Relaxed surfaces of Co4Ga3Sn (R-3m)

Miller indices refer to the conventional cell with roughly a = 4.2 Å, c = 20.7 Å. A slab's termination, or an adsorbate's site, needn't be the most stable one. Unless it was free, the lattice is the bulk crystal's, which may come from another functional.

A (11-20) slab with C added as an adsorbate (CCo40Ga30Sn10), relaxed in r2SCAN with the first 48 atoms held:
81
Lattice="7.1342 0 0 -2.3781 13.7156 0 0 0 22.5178" pbc="T T F"
Sn 4.756 3.429 5.584
Sn 0 10.287 5.584
Ga 2.371 1.69 5.816
Ga 0.007 5.168 5.816
Ga 4.749 8.548 5.816
Ga 2.385 12.026 5.816
Ga 0 0 5.893
Co 0.019 2.531 5.886
Co 2.359 4.327 5.886
Ga 2.378 6.858 5.893
Co 2.397 9.388 5.886
Co 4.737 11.185 5.886
Co 4.754 0.762 5.956
Co 4.758 6.096 5.956
Co -0.002 7.62 5.956
Co 0.002 12.954 5.956
Ga 5.94 1.689 7.91
Co 3.582 2.507 7.946
Co 5.93 4.35 7.946
Ga 3.572 5.169 7.91
Ga 1.184 8.547 7.91
Co -1.174 9.365 7.946
Co 1.174 11.208 7.946
Ga -1.184 12.027 7.91
Ga 3.567 0 7.971
Co 1.18 0.802 8.015
Sn 1.189 3.429 7.955
Co 1.198 6.056 8.015
Ga -1.189 6.858 7.971
Co 3.558 7.66 8.015
Sn 3.567 10.287 7.955
Co 3.576 12.914 8.015
Ga 0 0 10.009
Co 4.756 0.819 10.009
Ga 2.402 1.654 10.009
Co -0.011 2.44 10.009
Sn 4.756 3.429 10.009
Co 2.389 4.418 10.009
Ga -0.024 5.204 10.009
Co 4.756 6.039 10.009
Ga 2.378 6.858 10.009
Co 0 7.677 10.009
Ga 4.78 8.512 10.009
Co 2.367 9.297 10.009
Sn 0 10.287 10.009
Co 4.767 11.276 10.009
Ga 2.354 12.062 10.009
Co 0 12.896 10.009
Ga 3.569 0 12.047
Co 1.187 0.799 12.006
Co 1.181 6.07 12.048
Ga -1.189 6.857 12.017
Co 3.569 12.913 12.006
Ga 5.938 1.696 12.118
Co 3.596 2.526 12.084
Sn 1.194 3.422 12.051
Co 5.92 4.38 12.126
Ga 3.559 5.158 12.077
Co 3.575 7.642 12.053
Ga 1.197 8.556 12.079
Co -1.161 9.335 12.127
Sn 3.564 10.291 12.053
Co 1.164 11.188 12.085
Ga -1.18 12.017 12.119
Ga 0 0 14.124
Co 4.76 0.758 14.064
Co 0.026 2.533 14.135
Co 2.435 4.312 14.127
Co 4.764 6.142 14.076
Co -0.012 7.571 14.077
Co 2.323 9.4 14.134
Co 4.733 11.18 14.138
Co -0.002 12.959 14.064
Ga 2.387 1.699 14.203
Ga 0.095 5.062 14.214
Ga 2.375 6.853 14.162
Ga 4.668 8.651 14.219
Ga 2.372 12.018 14.203
Sn 4.799 3.441 14.506
Sn -0.039 10.278 14.506
C 5.94 6.86 15.084

A (11-20) slab with C added as an adsorbate (CCo40Ga30Sn10, net moment 0.6 μB), relaxed in r2SCAN with the first 48 atoms held:
81
Lattice="7.1342 0 0 -2.3781 13.7156 0 0 0 22.5178" pbc="T T F"
Sn 4.756 3.429 5.584
Sn 0 10.287 5.584
Ga 2.371 1.69 5.816
Ga 0.007 5.168 5.816
Ga 4.749 8.548 5.816
Ga 2.385 12.026 5.816
Ga 0 0 5.893
Co 0.019 2.531 5.886
Co 2.359 4.327 5.886
Ga 2.378 6.858 5.893
Co 2.397 9.388 5.886
Co 4.737 11.185 5.886
Co 4.754 0.762 5.956
Co 4.758 6.096 5.956
Co -0.002 7.62 5.956
Co 0.002 12.954 5.956
Ga 5.94 1.689 7.91
Co 3.582 2.507 7.946
Co 5.93 4.35 7.946
Ga 3.572 5.169 7.91
Ga 1.184 8.547 7.91
Co -1.174 9.365 7.946
Co 1.174 11.208 7.946
Ga -1.184 12.027 7.91
Ga 3.567 0 7.971
Co 1.18 0.802 8.015
Sn 1.189 3.429 7.955
Co 1.198 6.056 8.015
Ga -1.189 6.858 7.971
Co 3.558 7.66 8.015
Sn 3.567 10.287 7.955
Co 3.576 12.914 8.015
Ga 0 0 10.009
Co 4.756 0.819 10.009
Ga 2.402 1.654 10.009
Co -0.011 2.44 10.009
Sn 4.756 3.429 10.009
Co 2.389 4.418 10.009
Ga -0.024 5.204 10.009
Co 4.756 6.039 10.009
Ga 2.378 6.858 10.009
Co 0 7.677 10.009
Ga 4.78 8.512 10.009
Co 2.367 9.297 10.009
Sn 0 10.287 10.009
Co 4.767 11.276 10.009
Ga 2.354 12.062 10.009
Co 0 12.896 10.009
Ga 3.596 0.012 11.984
Co 1.205 0.789 12.027
Ga 5.939 1.654 12.019
Co 1.196 6.06 12.018
Ga 5.935 6.848 12.029
Co 3.573 7.651 12.01
Sn 3.561 10.272 12.048
Co 3.607 2.519 12.111
Sn 1.182 3.42 12.075
Co 5.918 4.343 12.076
Ga 3.57 5.165 12.121
Ga 1.194 8.541 12.093
Co -1.16 9.382 12.137
Co 1.151 11.198 12.148
Ga -1.164 12.034 12.148
Co 3.589 12.876 12.074
Co -0.158 2.438 14.019
Co 4.787 6.061 14.034
Co 4.74 0.858 14.069
Co 2.325 4.387 14.145
Ga 2.403 6.868 14.145
Co -0.012 7.521 14.059
Co 2.419 9.371 14.139
Co 0.273 13.155 14.083
Ga 0.006 0.033 14.189
Ga -0.04 5.079 14.237
Ga 4.719 8.497 14.232
Co 4.685 11.068 14.203
Ga 2.265 1.838 14.304
Ga 2.431 11.991 14.326
Sn 0.038 10.138 14.489
Sn 4.698 3.491 14.564
C -1.097 12.146 14.562

A (11-20) slab with CH3 added as an adsorbate (CCo40Ga30H3Sn10, net moment 0.6 μB), relaxed in r2SCAN with the first 48 atoms held:
84
Lattice="7.1342 0 0 -2.3781 13.7156 0 0 0 22.5178" pbc="T T F"
Sn 4.756 3.429 5.584
Sn 0 10.287 5.584
Ga 2.371 1.69 5.816
Ga 0.007 5.168 5.816
Ga 4.749 8.548 5.816
Ga 2.385 12.026 5.816
Ga 0 0 5.893
Co 0.019 2.531 5.886
Co 2.359 4.327 5.886
Ga 2.378 6.858 5.893
Co 2.397 9.388 5.886
Co 4.737 11.185 5.886
Co 4.754 0.762 5.956
Co 4.758 6.096 5.956
Co -0.002 7.62 5.956
Co 0.002 12.954 5.956
Ga 5.94 1.689 7.91
Co 3.582 2.507 7.946
Co 5.93 4.35 7.946
Ga 3.572 5.169 7.91
Ga 1.184 8.547 7.91
Co -1.174 9.365 7.946
Co 1.174 11.208 7.946
Ga -1.184 12.027 7.91
Ga 3.567 0 7.971
Co 1.18 0.802 8.015
Sn 1.189 3.429 7.955
Co 1.198 6.056 8.015
Ga -1.189 6.858 7.971
Co 3.558 7.66 8.015
Sn 3.567 10.287 7.955
Co 3.576 12.914 8.015
Ga 0 0 10.009
Co 4.756 0.819 10.009
Ga 2.402 1.654 10.009
Co -0.011 2.44 10.009
Sn 4.756 3.429 10.009
Co 2.389 4.418 10.009
Ga -0.024 5.204 10.009
Co 4.756 6.039 10.009
Ga 2.378 6.858 10.009
Co 0 7.677 10.009
Ga 4.78 8.512 10.009
Co 2.367 9.297 10.009
Sn 0 10.287 10.009
Co 4.767 11.276 10.009
Ga 2.354 12.062 10.009
Co 0 12.896 10.009
Ga 3.558 0.001 12.043
Co 1.17 0.804 12.002
Co 1.204 6.068 11.999
Ga -1.164 6.836 12.025
Co 3.599 7.653 12.044
Co 3.577 12.91 11.999
Ga 5.936 1.679 12.099
Co 3.582 2.507 12.064
Sn 1.185 3.43 12.065
Co 5.917 4.359 12.079
Ga 3.555 5.157 12.088
Ga 1.222 8.556 12.118
Co -1.162 9.342 12.127
Sn 3.587 10.284 12.059
Co 1.174 11.177 12.07
Ga -1.187 12.024 12.113
Co 4.741 0.806 14.037
Co 4.782 5.998 14.02
Co 0.046 2.469 14.118
Co 2.353 4.36 14.123
Ga 2.399 6.851 14.12
Co 0.026 7.604 14.061
Ga 2.341 12.104 14.128
Co -0.032 12.96 14.064
Ga 2.383 1.694 14.212
Ga 0.014 5.142 14.23
Ga 4.795 8.431 14.185
Co 2.446 9.446 14.155
Co 4.692 11.196 14.183
Ga 4.729 13.706 14.154
Sn 4.764 3.406 14.439
Sn 0.025 10.292 14.412
C 3.982 9.563 15.815
H 2.906 9.541 16.086
H 4.354 10.571 16.086
H 4.462 8.879 16.52
